Relaxed point defects in CdZn4Te4Se (Imm2)

Each is one defect in a periodic cell, named by the atoms that it adds and removes. Nearby atoms may have rearranged, and its site needn't be the most stable one. Unless it was free, the lattice is the bulk crystal's, which may come from another functional.

Si in place of one Se atom (Cd10Se9SiTe40Zn40, charge -2), relaxed in r2SCAN+rVV10:
100
Lattice="2.1519 -10.7086 9.1458 8.6075 0 -12.1944 6.4557 10.7086 9.1458" pbc="T T T"
Se 6.471 -0.005 -7.656
Te 10.757 4.24 -7.426
Cd 4.319 -0.002 -6.105
Cd 8.614 0.007 -6.051
Zn 8.583 -4.339 -5.918
Te 8.625 -6.476 -4.368
Te 8.616 -2.238 -4.394
Te 8.609 2.255 -4.401
Te 12.922 6.483 -4.355
Cd 15.053 10.696 -3.058
Zn 6.485 -2.038 -2.885
Zn 6.489 2.053 -2.88
Zn 10.76 -6.366 -2.827
Zn 10.773 -1.969 -2.8
Zn 10.755 1.958 -2.809
Zn 10.758 6.359 -2.844
Se 2.131 -0.012 -1.575
Se 6.427 0.005 -1.551
Si 10.756 -0.003 -1.632
Te 10.752 4.232 -1.352
Te 10.761 -8.526 -1.315
Te 6.466 -4.207 -1.341
Te 10.762 -4.237 -1.339
Te 6.459 4.214 -1.32
Te 15.07 8.485 -1.321
Cd 8.794 0.013 -0.145
Cd 12.715 -0.008 -0.142
Cd 4.302 0.007 -0.028
Zn 8.604 -8.637 0.188
Zn 4.323 -4.337 0.18
Zn 8.625 -4.298 0.191
Zn 12.883 -4.317 0.206
Zn 8.632 4.317 0.194
Zn 12.873 4.305 0.19
Zn 12.91 8.631 0.178
Te 4.303 -6.479 1.714
Te 8.599 -6.465 1.687
Te 4.307 -2.201 1.725
Te 8.588 -2.173 1.722
Te 12.925 -2.185 1.734
Te 4.301 2.205 1.736
Te 8.585 2.191 1.728
Te 12.925 2.18 1.723
Te 8.611 6.483 1.709
Te 12.901 6.465 1.692
Zn 6.469 -6.374 3.227
Zn 10.737 -6.349 3.228
Zn 2.163 -2.075 3.239
Zn 6.477 -2.086 3.232
Zn 10.748 -2.082 3.199
Zn 15.048 -2.093 3.228
Zn 6.472 2.085 3.239
Zn 10.755 2.077 3.184
Zn 15.041 2.09 3.227
Zn 6.454 6.37 3.222
Zn 10.764 6.355 3.228
Zn 2.156 2.072 3.252
Se 6.439 -0.002 4.537
Se 10.752 0.004 4.515
Se 15.066 0 4.525
Se 2.157 -0.006 4.551
Te 6.461 -8.504 4.769
Te 6.472 -4.254 4.763
Te 2.153 -4.242 4.769
Te 10.763 -4.215 4.772
Te 10.766 4.224 4.767
Te 6.459 4.254 4.766
Te 10.766 8.494 4.762
Cd 4.307 -0.001 6.146
Cd 8.604 -0.001 6.073
Cd 12.9 0.01 6.065
Zn 4.3 -8.64 6.268
Zn 4.331 -4.363 6.277
Zn 8.616 -4.362 6.296
Zn 8.614 4.346 6.281
Zn 4.312 4.356 6.281
Zn 12.918 4.361 6.284
Zn 8.608 8.625 6.254
Te 4.301 -6.5 7.824
Te 4.31 -2.259 7.798
Te 8.609 -2.209 7.811
Te 12.914 -2.183 7.808
Te 8.606 2.207 7.812
Te 12.912 2.215 7.812
Te 4.299 2.251 7.8
Te 8.615 6.482 7.819
Zn 6.457 -6.361 9.341
Zn 10.759 -2.076 9.315
Zn 6.437 -2.05 9.315
Zn 6.428 2.045 9.31
Zn 10.756 2.075 9.315
Zn 6.461 6.337 9.345
Se 6.478 0 10.644
Se 10.783 0.002 10.623
Te 6.442 -4.218 10.863
Te 6.444 4.204 10.871
Cd 8.606 0 12.158
Zn 8.596 4.34 12.382
Te 8.605 -2.202 13.91
Te 8.605 2.2 13.917

Si in place of one Se atom (Cd10Se9SiTe40Zn40, atomic moments summing to 1 μB), relaxed in r2SCAN+rVV10:
100
Lattice="2.1519 -10.7086 9.1458 8.6075 0 -12.1944 6.4557 10.7086 9.1458" pbc="T T T"
Se 6.464 0.005 -7.649
Te 10.75 4.24 -7.421
Cd 8.612 0.014 -6.083
Zn 8.589 -4.36 -5.926
Te 8.599 -6.477 -4.374
Te 8.555 -2.233 -4.401
Te 12.905 6.504 -4.406
Te 8.675 2.189 -4.308
Zn 10.748 -6.386 -2.859
Zn 6.422 -2.085 -2.872
Zn 6.468 2.07 -2.867
Zn 10.762 6.391 -2.878
Zn 10.597 -2.09 -2.771
Zn 10.888 2.109 -2.778
Se 2.139 0.001 -1.573
Se 6.421 -0.01 -1.571
Si 10.77 -0.004 -1.643
Te 10.753 -8.512 -1.315
Te 10.738 -4.28 -1.312
Te 6.448 -4.23 -1.314
Te 6.459 4.225 -1.325
Te 10.767 4.289 -1.321
Te 15.057 8.504 -1.332
Cd 8.644 -0.117 -0.118
Cd 12.87 0.135 -0.119
Cd 4.281 0.002 -0.002
Zn 8.598 -8.635 0.189
Zn 8.601 -4.374 0.217
Zn 4.287 -4.341 0.191
Zn 12.901 -4.325 0.195
Zn 8.611 4.324 0.203
Zn 12.916 4.359 0.189
Zn 12.91 8.65 0.17
Te 4.299 -6.477 1.723
Te 4.286 -2.206 1.727
Te 8.589 -2.228 1.732
Te 12.886 -2.138 1.653
Te 8.618 2.141 1.664
Te 4.298 2.214 1.722
Te 12.923 2.234 1.735
Te 8.604 6.476 1.712
Te 12.903 6.497 1.705
Te 8.605 -6.504 1.76
Zn 2.136 -2.071 3.239
Zn 6.434 -2.081 3.234
Zn 10.764 -2.081 3.196
Zn 15.031 -2.05 3.19
Zn 2.151 2.077 3.239
Zn 6.464 2.051 3.202
Zn 10.748 2.065 3.2
Zn 15.07 2.084 3.232
Zn 6.454 6.362 3.227
Zn 10.758 6.359 3.226
Zn 6.439 -6.356 3.255
Zn 10.765 -6.381 3.276
Se 2.152 0.005 4.545
Se 6.442 -0.005 4.537
Se 10.753 -0.007 4.514
Se 15.055 0.005 4.524
Te 6.466 4.219 4.74
Te 6.462 -8.502 4.775
Te 2.147 -4.224 4.775
Te 6.438 -4.219 4.794
Te 10.754 -4.22 4.767
Te 10.762 4.221 4.751
Te 10.737 8.493 4.76
Cd 4.299 -0.01 6.117
Cd 8.608 0.005 6.077
Cd 12.897 0.012 6.073
Cd 17.204 0.002 6.082
Zn 4.303 -8.629 6.276
Zn 4.283 -4.325 6.319
Zn 8.603 -4.344 6.297
Zn 4.311 4.365 6.26
Zn 8.614 4.352 6.267
Zn 12.899 4.353 6.293
Zn 8.589 8.634 6.264
Te 4.297 -6.478 7.823
Te 8.587 -2.199 7.815
Te 12.907 -2.188 7.81
Te 4.342 2.241 7.798
Te 8.627 2.218 7.805
Te 12.914 2.214 7.816
Te 8.597 6.483 7.807
Te 4.22 -2.189 7.886
Zn 6.454 -6.354 9.334
Zn 6.425 -2.065 9.319
Zn 10.748 -2.081 9.311
Zn 6.483 2.088 9.317
Zn 10.769 2.079 9.322
Zn 6.444 6.373 9.324
Se 6.49 0.017 10.621
Se 10.769 -0.003 10.618
Te 6.446 -4.22 10.864
Te 6.455 4.239 10.86
Cd 8.628 0.007 12.186
Cd 12.911 0 12.185
Zn 8.601 4.352 12.386
Te 8.592 -2.207 13.904
Te 8.61 2.216 13.915

Si in place of one Se atom (Cd10Se9SiTe40Zn40, charge -1, atomic moments summing to 0.5 μB), relaxed in r2SCAN+rVV10:
100
Lattice="2.1519 -10.7086 9.1458 8.6075 0 -12.1944 6.4557 10.7086 9.1458" pbc="T T T"
Se 6.48 0 -7.635
Te 10.764 4.225 -7.409
Cd 4.317 0.003 -6.102
Cd 8.622 0.011 -6.041
Zn 8.588 -4.33 -5.886
Te 8.601 -6.488 -4.376
Te 12.91 6.488 -4.375
Te 8.63 -2.222 -4.348
Te 8.632 2.238 -4.345
Zn 10.748 -6.4 -2.852
Zn 6.454 -2.07 -2.896
Zn 6.451 2.079 -2.899
Zn 10.744 6.401 -2.873
Zn 10.725 -2.082 -2.671
Zn 10.724 2.071 -2.661
Se 2.116 -0.01 -1.572
Se 6.347 0.005 -1.6
Si 10.783 -0.011 -1.588
Te 10.755 -8.53 -1.307
Te 10.749 -4.316 -1.292
Te 6.445 -4.215 -1.327
Te 6.452 4.229 -1.333
Te 10.747 4.318 -1.302
Te 15.069 8.492 -1.319
Cd 8.638 0.019 -0.249
Cd 12.887 -0.006 -0.219
Cd 4.259 0.007 -0.001
Zn 8.6 -8.639 0.199
Zn 4.291 -4.327 0.186
Zn 8.591 -4.329 0.219
Zn 12.909 -4.339 0.216
Zn 8.594 4.335 0.218
Zn 12.903 4.33 0.211
Zn 12.92 8.644 0.187
Te 4.287 -6.468 1.718
Te 8.595 -6.481 1.729
Te 4.293 -2.198 1.734
Te 12.914 -2.163 1.687
Te 8.588 -2.142 1.671
Te 4.297 2.213 1.731
Te 8.588 2.16 1.684
Te 12.913 2.161 1.681
Te 8.599 6.488 1.726
Te 12.912 6.486 1.717
Zn 6.441 -6.351 3.239
Zn 10.752 -6.359 3.247
Zn 6.472 -2.06 3.216
Zn 15.037 -2.079 3.212
Zn 10.744 -2.05 3.167
Zn 6.464 2.065 3.221
Zn 10.752 2.071 3.166
Zn 15.026 2.078 3.212
Zn 6.448 6.357 3.238
Zn 10.762 6.354 3.228
Zn 2.149 -2.071 3.258
Zn 2.155 2.07 3.251
Se 10.747 0.011 4.51
Se 15.049 0 4.523
Se 2.156 0.001 4.563
Se 6.426 0.002 4.55
Te 10.751 -4.194 4.743
Te 10.765 4.214 4.748
Te 6.434 -8.49 4.762
Te 2.142 -4.233 4.785
Te 6.447 -4.218 4.769
Te 6.447 4.223 4.769
Te 10.749 8.492 4.755
Cd 8.602 0.004 6.073
Cd 12.89 0.018 6.07
Cd 17.189 -0.012 6.089
Cd 4.295 -0.001 6.164
Zn 4.288 -8.639 6.278
Zn 4.3 -4.332 6.308
Zn 8.608 -4.343 6.276
Zn 4.307 4.323 6.317
Zn 8.615 4.349 6.264
Zn 12.904 4.356 6.291
Zn 8.6 8.627 6.26
Te 4.296 -6.491 7.821
Te 8.606 -2.208 7.805
Te 12.916 -2.173 7.818
Te 8.612 2.218 7.803
Te 12.91 2.217 7.822
Te 8.599 6.481 7.809
Te 4.254 -2.23 7.865
Te 4.256 2.22 7.873
Zn 6.453 -6.359 9.334
Zn 6.44 -2.074 9.307
Zn 10.754 -2.076 9.315
Zn 6.449 2.067 9.304
Zn 10.754 2.084 9.322
Zn 6.448 6.356 9.338
Se 6.564 -0.002 10.606
Se 10.789 0.004 10.62
Te 6.448 -4.226 10.865
Te 6.444 4.219 10.866
Cd 8.652 0.002 12.194
Zn 8.588 4.351 12.389
Te 8.598 -2.21 13.916
Te 8.596 2.213 13.922

Si in place of one Se atom (Cd10Se9SiTe40Zn40, charge +1, atomic moments summing to 0.5 μB), relaxed in r2SCAN+rVV10:
100
Lattice="2.1519 -10.7086 9.1458 8.6075 0 -12.1944 6.4557 10.7086 9.1458" pbc="T T T"
Se 6.477 0.006 -7.633
Te 10.746 4.227 -7.41
Cd 4.31 -0.003 -6.103
Cd 8.627 0.002 -6.068
Zn 8.587 -4.372 -5.892
Te 8.583 -6.5 -4.37
Te 8.564 -2.234 -4.364
Te 12.897 6.508 -4.422
Te 8.684 2.175 -4.281
Zn 10.735 -6.424 -2.863
Zn 6.403 -2.105 -2.875
Zn 6.456 2.068 -2.869
Zn 10.758 6.427 -2.897
Zn 10.592 -2.135 -2.703
Zn 10.868 2.155 -2.71
Se 2.126 0 -1.565
Se 6.396 -0.019 -1.578
Si 10.781 -0.013 -1.646
Te 10.748 -8.529 -1.309
Te 10.725 -4.324 -1.291
Te 6.445 -4.24 -1.302
Te 6.449 4.224 -1.326
Te 10.767 4.333 -1.302
Te 15.051 8.501 -1.335
Cd 8.587 -0.099 -0.129
Cd 12.914 0.128 -0.12
Cd 4.254 -0.002 0.017
Zn 8.598 -8.641 0.2
Zn 4.286 -4.351 0.206
Zn 8.589 -4.388 0.242
Zn 12.903 -4.335 0.202
Zn 8.586 4.334 0.208
Zn 12.931 4.382 0.211
Zn 12.919 8.66 0.179
Te 12.863 -2.136 1.643
Te 4.293 -6.482 1.74
Te 4.281 -2.213 1.733
Te 8.589 -2.216 1.719
Te 8.626 2.136 1.653
Te 4.296 2.212 1.724
Te 12.908 2.233 1.722
Te 8.599 6.474 1.722
Te 12.904 6.512 1.732
Te 8.596 -6.513 1.786
Zn 2.124 -2.074 3.241
Zn 6.421 -2.073 3.239
Zn 10.747 -2.053 3.197
Zn 15.028 -2.037 3.177
Zn 6.456 2.035 3.2
Zn 2.147 2.07 3.239
Zn 10.746 2.059 3.207
Zn 15.072 2.071 3.224
Zn 6.445 6.356 3.232
Zn 10.752 6.355 3.236
Zn 6.423 -6.353 3.282
Zn 10.765 -6.38 3.285
Se 2.154 0 4.546
Se 6.442 -0.006 4.545
Se 10.748 -0.001 4.528
Se 15.035 0.003 4.522
Te 6.464 4.202 4.742
Te 6.452 -8.506 4.784
Te 2.128 -4.218 4.787
Te 6.427 -4.206 4.813
Te 10.745 -4.211 4.758
Te 10.755 4.213 4.756
Te 10.718 8.491 4.767
Cd 4.291 -0.006 6.124
Cd 8.606 0.003 6.09
Cd 12.891 0.017 6.091
Cd 17.187 -0.005 6.081
Zn 4.298 -8.635 6.288
Zn 4.251 -4.322 6.33
Zn 8.6 -4.341 6.3
Zn 8.609 4.347 6.272
Zn 12.891 4.346 6.302
Zn 4.307 4.36 6.264
Zn 8.577 8.623 6.29
Te 4.29 -6.475 7.827
Te 8.581 -2.202 7.823
Te 12.907 -2.18 7.824
Te 4.318 2.229 7.837
Te 8.621 2.214 7.814
Te 12.912 2.214 7.832
Te 8.597 6.472 7.819
Te 4.199 -2.175 7.915
Zn 6.447 -6.355 9.335
Zn 6.421 -2.07 9.324
Zn 10.744 -2.084 9.314
Zn 6.481 2.089 9.328
Zn 10.761 2.08 9.331
Zn 6.437 6.372 9.322
Se 6.506 0.012 10.629
Se 10.777 -0.005 10.619
Te 6.44 -4.224 10.87
Te 6.45 4.243 10.864
Cd 8.661 0.002 12.203
Zn 8.595 4.354 12.395
Te 8.591 -2.214 13.91
Te 8.61 2.215 13.92

Cu in place of one Zn atom (Cd10CuSe10Te40Zn39, charge -1), relaxed in r2SCAN+rVV10:
100
Lattice="2.1519 -10.7086 9.1458 8.6075 0 -12.1944 6.4557 10.7086 9.1458" pbc="T T T"
Se 6.457 -0.007 -7.654
Te 10.755 4.228 -7.421
Cd 4.311 0.006 -6.098
Cd 8.606 -0.011 -6.096
Zn 8.602 -4.395 -5.866
Te 8.611 -2.217 -4.366
Te 8.609 2.209 -4.37
Te 12.915 6.481 -4.37
Te 8.669 -6.484 -4.325
Cd 10.761 -10.644 -3
Cu 10.767 -6.349 -2.853
Zn 6.463 -2.089 -2.862
Zn 6.455 2.068 -2.862
Zn 10.762 2.074 -2.865
Zn 10.761 6.36 -2.853
Zn 10.749 -2.114 -2.824
Se 2.144 0.002 -1.552
Se 6.452 -0.007 -1.554
Se 10.758 0.003 -1.565
Te 10.754 -4.277 -1.359
Te 10.767 -8.418 -1.335
Te 6.467 -4.236 -1.323
Te 6.459 4.219 -1.315
Te 10.763 4.227 -1.319
Te 15.067 8.502 -1.328
Cd 4.293 0.015 0.004
Cd 8.612 -0.004 -0.004
Cd 12.901 -0.003 -0.001
Zn 8.66 -8.645 0.165
Zn 4.319 -4.347 0.19
Zn 8.651 -4.338 0.175
Zn 12.853 -4.342 0.178
Zn 8.607 4.345 0.197
Zn 12.913 4.345 0.205
Zn 12.922 8.629 0.185
Te 4.297 -6.479 1.734
Te 8.61 -6.481 1.718
Te 4.298 -2.206 1.729
Te 8.605 -2.205 1.734
Te 12.915 -2.209 1.735
Te 4.298 2.217 1.735
Te 8.614 2.207 1.731
Te 12.917 2.207 1.73
Te 8.609 6.482 1.728
Te 12.916 6.481 1.73
Zn 6.464 -6.362 3.24
Zn 10.755 -6.359 3.237
Zn 2.143 -2.094 3.249
Zn 6.452 -2.083 3.237
Zn 10.757 -2.071 3.234
Zn 15.068 -2.063 3.237
Zn 2.108 2.06 3.22
Zn 6.451 2.067 3.225
Zn 10.771 2.077 3.237
Zn 6.448 6.361 3.239
Zn 10.766 6.354 3.24
Zn 15.056 2.116 3.278
Se 2.153 -0.01 4.544
Se 6.454 -0.003 4.543
Se 10.764 0.002 4.548
Se 15.077 0.005 4.547
Te 6.456 -8.499 4.78
Te 2.153 -4.235 4.799
Te 6.458 -4.231 4.781
Te 10.761 -4.225 4.778
Te 6.46 4.224 4.775
Te 10.764 4.226 4.778
Te 10.764 8.499 4.772
Cd 4.298 -0.018 6.104
Cd 8.607 -0.003 6.097
Cd 12.927 0.015 6.099
Zn 4.314 -8.596 6.326
Zn 4.312 -4.401 6.325
Zn 8.607 -4.357 6.298
Zn 4.298 4.35 6.283
Zn 8.614 4.346 6.292
Zn 12.956 4.345 6.257
Zn 8.618 8.643 6.284
Te 4.293 -2.223 7.832
Te 8.607 -2.211 7.828
Te 12.915 -2.205 7.823
Te 4.31 2.211 7.823
Te 8.619 2.208 7.83
Te 12.927 2.217 7.828
Te 8.614 6.483 7.824
Te 4.256 -6.487 7.87
Zn 6.423 -6.359 9.312
Zn 6.442 -2.088 9.332
Zn 10.763 -2.075 9.329
Zn 6.462 2.073 9.333
Zn 10.783 2.079 9.331
Zn 6.46 6.361 9.342
Se 6.454 -0.005 10.637
Se 10.758 0 10.639
Te 6.445 -4.233 10.879
Te 6.457 4.225 10.876
Cd 8.604 0.015 12.203
Zn 8.602 4.347 12.412
Te 8.613 -2.209 13.922
Te 8.608 2.211 13.946

Cu in place of one Zn atom (Cd10CuSe10Te40Zn39, atomic moments summing to 0.7 μB), relaxed in r2SCAN+rVV10:
100
Lattice="2.1519 -10.7086 9.1458 8.6075 0 -12.1944 6.4557 10.7086 9.1458" pbc="T T T"
Se 6.471 0.006 -7.672
Te 10.755 4.219 -7.422
Cd 8.607 -0.013 -6.086
Zn 8.612 -4.387 -5.854
Te 8.609 -2.225 -4.355
Te 8.615 2.202 -4.364
Te 12.915 6.471 -4.368
Te 8.637 -6.514 -4.307
Cd 10.756 -10.7 -3.039
Cu 10.757 -6.336 -2.87
Zn 6.449 -2.088 -2.858
Zn 6.457 2.067 -2.857
Zn 10.77 2.065 -2.86
Zn 10.748 -2.099 -2.821
Zn 10.766 6.346 -2.848
Se 2.15 -0.016 -1.556
Se 6.453 -0.009 -1.552
Se 10.757 -0.002 -1.547
Te 10.765 -8.448 -1.392
Te 10.774 -4.275 -1.349
Te 6.459 -4.239 -1.32
Te 6.467 4.218 -1.31
Te 10.767 4.217 -1.311
Te 15.062 8.489 -1.318
Cd 4.298 0.002 0.005
Cd 8.606 -0.012 0.008
Cd 12.91 -0.01 0.002
Zn 8.632 -8.62 0.159
Zn 4.31 -4.355 0.192
Zn 8.641 -4.344 0.167
Zn 12.894 -4.346 0.187
Zn 8.614 4.338 0.207
Zn 12.918 4.334 0.207
Zn 12.917 8.618 0.197
Te 4.297 -6.483 1.735
Te 8.611 -6.48 1.723
Te 4.295 -2.218 1.733
Te 8.6 -2.223 1.74
Te 12.908 -2.214 1.735
Te 4.314 2.209 1.735
Te 8.617 2.199 1.737
Te 12.921 2.198 1.735
Te 8.612 6.475 1.731
Te 12.923 6.464 1.744
Cd 6.464 -10.703 3.043
Zn 6.453 -6.364 3.247
Zn 10.756 -6.363 3.246
Zn 2.144 -2.094 3.246
Zn 6.443 -2.09 3.245
Zn 10.754 -2.079 3.236
Zn 15.061 -2.087 3.231
Zn 2.131 2.078 3.202
Zn 6.463 2.067 3.238
Zn 10.775 2.07 3.239
Zn 10.763 6.348 3.246
Zn 6.458 6.352 3.245
Zn 15.059 2.085 3.273
Se 2.137 0.001 4.525
Se 6.45 -0.009 4.545
Se 10.763 -0.005 4.546
Se 15.063 -0.018 4.54
Te 6.453 -8.502 4.786
Te 2.152 -4.246 4.808
Te 6.447 -4.244 4.804
Te 10.764 -4.231 4.783
Te 6.453 4.22 4.781
Te 10.752 4.22 4.779
Te 10.763 8.498 4.766
Cd 4.291 -0.009 6.094
Cd 8.608 -0.007 6.095
Cd 12.917 -0.009 6.102
Zn 4.307 -8.619 6.323
Zn 8.61 -4.358 6.303
Zn 4.299 4.337 6.297
Zn 8.607 4.342 6.297
Zn 12.917 4.34 6.28
Zn 8.613 8.627 6.277
Zn 4.297 -4.385 6.352
Te 4.29 -2.214 7.841
Te 8.606 -2.212 7.829
Te 12.916 -2.222 7.833
Te 4.314 2.198 7.829
Te 8.615 2.203 7.826
Te 12.91 2.203 7.828
Te 8.613 6.478 7.823
Te 4.275 -6.518 7.897
Zn 6.454 -6.361 9.332
Zn 6.451 -2.081 9.337
Zn 10.76 -2.084 9.332
Zn 6.471 2.07 9.335
Zn 10.763 2.073 9.34
Zn 6.463 6.353 9.336
Se 6.458 -0.004 10.641
Se 10.761 -0.007 10.638
Te 6.459 -4.231 10.877
Te 6.456 4.224 10.875
Cd 8.607 0.002 12.204
Zn 8.601 4.338 12.405
Te 8.607 -2.217 13.922
Te 8.606 2.206 13.946
